Relaxed surfaces of Pd2CuB (Cmcm)

Miller indices refer to the conventional cell with roughly a = 3.3 Å, b = 10.7 Å, c = 5.5 Å. A slab's termination, or an adsorbate's site, needn't be the most stable one. Unless it was free, the lattice is the bulk crystal's, which may come from another functional.

A (130) slab (8 B, 8 Cu and 16 Pd atoms), relaxed in r2SCAN:
32
Lattice="5.4945 0 0 0 7.3064 0 0 0 23.5746" pbc="T T F"
B 1.374 4.709 7.545
Cu 4.121 0.946 8.144
Cu 1.374 0.961 8.148
Pd 0.003 3.238 8.083
Pd 2.744 3.238 8.083
Pd 2.748 6.022 8.3
Pd 5.494 6.022 8.3
B 4.121 4.558 9.128
B 1.374 2.616 9.593
Pd 2.758 1.111 10.416
Pd 5.484 1.111 10.416
Cu 1.374 6.141 10.494
Cu 4.121 6.146 10.529
Pd 2.754 3.871 10.812
Pd 5.488 3.871 10.812
B 4.121 2.365 11.608
B 1.374 0.366 11.967
Pd 0.006 6.166 12.763
Pd 2.741 6.166 12.763
Cu 1.374 3.892 13.046
Cu 4.121 3.897 13.081
Pd 0.011 1.62 13.159
Pd 2.736 1.62 13.159
B 4.121 0.115 13.982
B 1.374 5.479 14.446
Pd 0.001 4.016 15.275
Pd 2.747 4.016 15.275
Cu 1.374 1.786 15.43
Cu 4.121 1.77 15.427
Pd 2.75 6.8 15.491
Pd 5.492 6.8 15.491
B 4.121 5.329 16.03

A (130) slab with H2O added as an adsorbate (16 B, 16 Cu, 2 H, 1 O and 32 Pd atoms), relaxed in r2SCAN with the first 32 atoms held:
67
Lattice="5.4945 7.3064 0 -5.4945 7.3064 0 0 0 23.5746" pbc="T T F"
B 1.374 4.709 6.295
B 1.374 12.016 6.295
Pd 0.003 3.238 6.833
Pd -2.75 10.544 6.833
Pd 0.003 10.544 6.833
Pd 2.744 10.544 6.833
Cu -4.121 8.267 6.898
Cu -1.374 8.252 6.894
Cu 1.374 8.267 6.898
Cu 4.121 8.252 6.894
Pd -2.747 6.022 7.05
Pd -0.001 6.022 7.05
Pd 2.748 6.022 7.05
Pd -0.001 13.328 7.05
B -1.374 4.558 7.878
B -1.374 11.865 7.878
B 1.374 2.616 8.343
B 1.374 9.923 8.343
Pd -0.011 1.111 9.166
Cu -4.121 6.141 9.244
Cu 1.374 6.141 9.244
Pd -2.736 8.418 9.166
Pd -0.011 8.418 9.166
Pd 2.758 8.418 9.166
Cu -1.374 6.146 9.279
Cu 4.121 6.146 9.279
Pd -2.741 3.871 9.562
Pd -0.006 3.871 9.562
Pd 2.754 3.871 9.562
Pd -0.006 11.178 9.562
B -1.374 2.365 10.358
B -1.374 9.671 10.358
B -4.13 7.682 10.725
B 1.382 7.684 10.724
Pd -2.755 6.167 11.506
Pd 0.009 6.166 11.504
Pd 2.744 6.18 11.511
Pd 0.003 13.486 11.511
Cu -1.374 3.904 11.807
Cu 1.386 3.891 11.776
Cu -1.374 11.21 11.817
Cu 1.361 11.198 11.775
Pd 0 1.624 11.935
Pd -2.755 8.923 11.911
Pd 0.009 8.923 11.913
Pd 2.747 8.931 11.938
B -1.374 7.409 12.732
B 4.12 7.448 12.78
B 1.377 5.452 13.183
B 1.371 12.761 13.182
Pd -2.754 3.987 13.984
Pd 0.007 3.984 13.988
Pd 2.748 3.965 14.013
Pd -0.001 11.273 14.009
Pd 2.745 6.734 14.246
Pd -2.742 6.761 14.24
Pd -0.006 6.76 14.238
Cu -4.099 9.043 14.177
Cu -1.374 9.034 14.194
Cu 1.352 9.046 14.181
Pd 0 14.045 14.246
Cu 4.113 9.007 14.301
B -1.374 5.287 14.766
B -1.372 12.576 14.788
O -1.369 2.059 16.407
H -1.052 2.967 16.516
H -0.692 1.484 16.786

A (130) slab with NH3 added as an adsorbate (16 B, 16 Cu, 3 H, 1 N and 32 Pd atoms), relaxed in r2SCAN with the first 32 atoms held:
68
Lattice="5.4945 7.3064 0 -5.4945 7.3064 0 0 0 23.5746" pbc="T T F"
B 1.374 4.709 6.295
B 1.374 12.016 6.295
Pd 0.003 3.238 6.833
Pd -2.75 10.544 6.833
Pd 0.003 10.544 6.833
Pd 2.744 10.544 6.833
Cu -4.121 8.267 6.898
Cu -1.374 8.252 6.894
Cu 1.374 8.267 6.898
Cu 4.121 8.252 6.894
Pd -2.747 6.022 7.05
Pd -0.001 6.022 7.05
Pd 2.748 6.022 7.05
Pd -0.001 13.328 7.05
B -1.374 4.558 7.878
B -1.374 11.865 7.878
B 1.374 2.616 8.343
B 1.374 9.923 8.343
Pd -0.011 1.111 9.166
Cu -4.121 6.141 9.244
Cu 1.374 6.141 9.244
Pd -2.736 8.418 9.166
Pd -0.011 8.418 9.166
Pd 2.758 8.418 9.166
Cu -1.374 6.146 9.279
Cu 4.121 6.146 9.279
Pd -2.741 3.871 9.562
Pd -0.006 3.871 9.562
Pd 2.754 3.871 9.562
Pd -0.006 11.178 9.562
B -1.374 2.365 10.358
B -1.374 9.671 10.358
B -4.115 7.674 10.721
B 1.368 7.674 10.721
Pd -2.752 6.162 11.506
Pd 0.005 6.162 11.506
Pd 2.74 6.173 11.513
Pd 0.007 13.479 11.513
Cu -1.374 3.895 11.826
Cu 1.384 3.897 11.791
Cu -1.374 11.208 11.833
Cu 1.363 11.203 11.791
Pd 0.012 1.623 11.909
Pd -2.758 8.929 11.913
Pd 0.01 8.929 11.913
Pd 2.735 8.93 11.909
B -1.374 7.425 12.733
B 4.121 7.428 12.73
B -4.109 5.485 13.208
B 1.361 5.485 13.207
Pd -2.732 4.044 14.013
Pd -0.016 4.043 14.013
Pd 2.742 4.02 14.027
Pd 0.005 11.326 14.027
Pd -2.739 6.808 14.23
Pd -0.009 6.808 14.23
Pd 2.746 6.813 14.243
Cu -4.131 9.106 14.187
Cu -1.374 9.08 14.191
Cu 1.383 9.107 14.187
Cu 4.121 9.099 14.185
Pd 0 14.119 14.243
B -1.374 12.646 14.757
B -1.374 5.326 15.05
N -1.372 5.214 16.66
H -2.122 4.59 16.96
H -0.482 4.829 16.974
H -1.508 6.131 17.084

A (130) slab with NH3 added as an adsorbate (16 B, 16 Cu, 3 H, 1 N and 32 Pd atoms), relaxed in r2SCAN with the first 32 atoms held:
68
Lattice="5.4945 7.3064 0 -5.4945 7.3064 0 0 0 23.5746" pbc="T T F"
B 1.374 4.709 6.295
B 1.374 12.016 6.295
Pd 0.003 3.238 6.833
Pd -2.75 10.544 6.833
Pd 0.003 10.544 6.833
Pd 2.744 10.544 6.833
Cu -4.121 8.267 6.898
Cu -1.374 8.252 6.894
Cu 1.374 8.267 6.898
Cu 4.121 8.252 6.894
Pd -2.747 6.022 7.05
Pd -0.001 6.022 7.05
Pd 2.748 6.022 7.05
Pd -0.001 13.328 7.05
B -1.374 4.558 7.878
B -1.374 11.865 7.878
B 1.374 2.616 8.343
B 1.374 9.923 8.343
Pd -0.011 1.111 9.166
Cu -4.121 6.141 9.244
Cu 1.374 6.141 9.244
Pd -2.736 8.418 9.166
Pd -0.011 8.418 9.166
Pd 2.758 8.418 9.166
Cu -1.374 6.146 9.279
Cu 4.121 6.146 9.279
Pd -2.741 3.871 9.562
Pd -0.006 3.871 9.562
Pd 2.754 3.871 9.562
Pd -0.006 11.178 9.562
B -1.374 2.365 10.358
B -1.374 9.671 10.358
B -4.133 7.68 10.725
B 1.386 7.68 10.725
Pd -2.757 6.159 11.502
Pd 0.01 6.159 11.502
Pd 2.744 6.174 11.511
Pd 0.003 13.48 11.511
Cu -1.374 3.897 11.81
Cu 1.387 3.881 11.774
Cu -1.374 11.204 11.817
Cu 1.36 11.187 11.774
Pd -0.005 1.614 11.945
Pd -2.754 8.913 11.909
Pd 0.007 8.913 11.909
Pd 2.753 8.92 11.945
B -1.374 7.395 12.73
B 4.121 7.44 12.786
B 1.373 5.431 13.183
B 1.375 12.738 13.183
Pd 2.748 3.939 14.013
Pd -2.758 3.965 13.991
Pd 0.011 3.965 13.991
Pd -0.001 11.245 14.013
Pd -2.741 6.74 14.239
Pd -0.006 6.74 14.239
Pd 2.744 6.706 14.246
Cu -4.091 9.017 14.173
Cu -1.374 9.011 14.196
Cu 1.343 9.017 14.173
Pd 0.003 14.012 14.246
Cu 4.121 8.985 14.35
B -1.374 5.269 14.76
B -1.374 12.547 14.791
N -1.374 1.986 16.388
H -0.555 2.507 16.687
H 3.303 9.813 16.687
H 4.121 8.393 16.859
